Relaxed point defects in TiB2O5 (Pbcn)

Each is one defect in a periodic cell, named by the atoms that it adds and removes. Nearby atoms may have rearranged, and its site needn't be the most stable one. Unless it was free, the lattice is the bulk crystal's, which may come from another functional.

B in place of one Ti atom (B33O80Ti15, charge -1), loosely relaxed in r2SCAN:
128
Lattice="6.4074 -9.8453 0 6.4074 9.8453 0 6.4074 0 10.5615" pbc="T T T"
O 1.15 -0.64 0.215
O 7.181 -7.578 0.312
O 8.552 -5.609 0.296
O 7.439 -0.632 0.323
O 8.554 4.307 0.311
O 8.464 -2.766 0.61
O 7.521 2.182 0.627
O 8.558 7.103 0.618
B 5.989 -8.146 0.655
B 7.422 -6.261 0.685
B 2.159 -1.367 0.745
B 8.494 -1.407 0.771
B 7.493 3.543 0.757
Ti 9.598 -4.038 1.304
O 9.551 -0.761 1.345
O 3.228 -0.731 1.338
Ti 6.413 0.888 1.331
O 6.413 4.192 1.302
Ti 9.621 5.828 1.335
O 6.455 -5.591 1.397
O 11.661 2.219 1.688
B 5.34 -6.256 1.848
B 4.294 -1.376 1.9
B 10.634 -1.388 1.929
B 5.333 3.551 1.862
O 10.673 -2.766 1.996
O 4.331 -2.738 2.034
O 5.317 2.193 2.013
O 5.359 -0.613 2.345
O 4.267 4.309 2.292
O 11.629 -0.651 2.44
O 10.699 4.306 2.353
O 8.554 -4.36 2.959
O 7.462 0.577 2.974
O 8.566 5.494 2.958
O 8.563 -7.177 3.23
O 13.854 0.571 3.181
O 7.521 7.621 3.196
O 7.511 -2.236 3.264
O 8.502 2.699 3.272
B 7.497 -3.597 3.409
B 8.521 1.34 3.427
B 7.488 6.283 3.383
B 8.525 -8.548 3.464
Ti 12.816 -0.86 3.831
Ti 9.621 -5.883 3.935
O 6.422 -4.238 3.978
Ti 6.415 -0.946 3.98
O 3.25 0.686 3.987
O 9.578 0.694 4.01
Ti 9.608 3.99 3.975
O 6.427 5.623 3.955
B 5.343 -3.595 4.531
B 11.778 -3.54 4.538
B 4.312 1.34 4.526
B 10.681 1.322 4.536
O 10.743 2.688 4.602
O 10.754 -7.143 4.657
O 5.317 -2.237 4.677
O 11.772 -2.217 4.729
O 10.695 -4.339 4.952
O 5.377 0.576 4.977
O 11.717 0.561 5.016
O 10.684 5.493 4.973
O 8.564 -5.536 5.578
O 7.468 -0.606 5.616
O 8.568 4.31 5.617
O 13.86 -0.6 5.682
O 8.529 -2.718 5.866
O 7.506 2.198 5.912
O 13.934 2.19 5.895
O 8.551 7.147 5.902
B 8.538 -1.365 6.047
B 13.908 3.547 6.027
B 14.933 -1.332 6.082
B 7.495 3.555 6.056
Ti 9.643 -4.012 6.543
O 12.827 -5.637 6.614
O 9.602 -0.721 6.626
Ti 6.401 0.9 6.625
Ti 12.83 0.876 6.574
O 12.834 4.2 6.584
Ti 9.628 5.867 6.606
O 16.017 -0.696 6.658
B 11.736 -6.278 7.152
B 10.686 -1.37 7.167
B 11.761 3.551 7.152
B 10.697 8.515 7.207
O 11.711 -7.635 7.302
O 10.701 -2.728 7.318
O 11.731 2.201 7.297
O 10.726 7.146 7.328
O 10.663 -5.515 7.575
O 5.346 -0.564 7.648
O 11.739 -0.606 7.627
O 10.705 4.331 7.598
O 14.967 -4.354 8.239
O 8.528 -4.345 8.201
O 7.479 0.587 8.249
O 13.87 0.563 8.271
O 7.501 -2.223 8.501
O 13.906 -2.245 8.536
O 8.576 2.685 8.478
O 14.892 2.691 8.544
B 13.875 6.268 8.648
B 13.899 -3.602 8.686
B 8.559 1.332 8.672
B 14.922 1.331 8.697
Ti 9.55 -5.805 9.19
Ti 12.802 -0.952 9.237
Ti 9.648 3.979 9.208
O 12.805 5.631 9.227
O 12.827 -4.255 9.256
Ti 6.486 -0.929 9.312
O 9.622 0.69 9.257
O 16.02 0.703 9.266
O 10.702 -7.086 9.838
B 11.738 -3.61 9.8
B 10.704 1.33 9.806
B 17.06 1.407 9.78
B 11.732 6.284 9.798
O 11.71 -2.253 9.94
O 10.738 2.691 9.938
O 11.732 7.635 9.967
O 10.675 -4.373 10.238
O 10.664 5.508 10.221
O 11.756 0.562 10.258
O 18.181 0.767 10.347
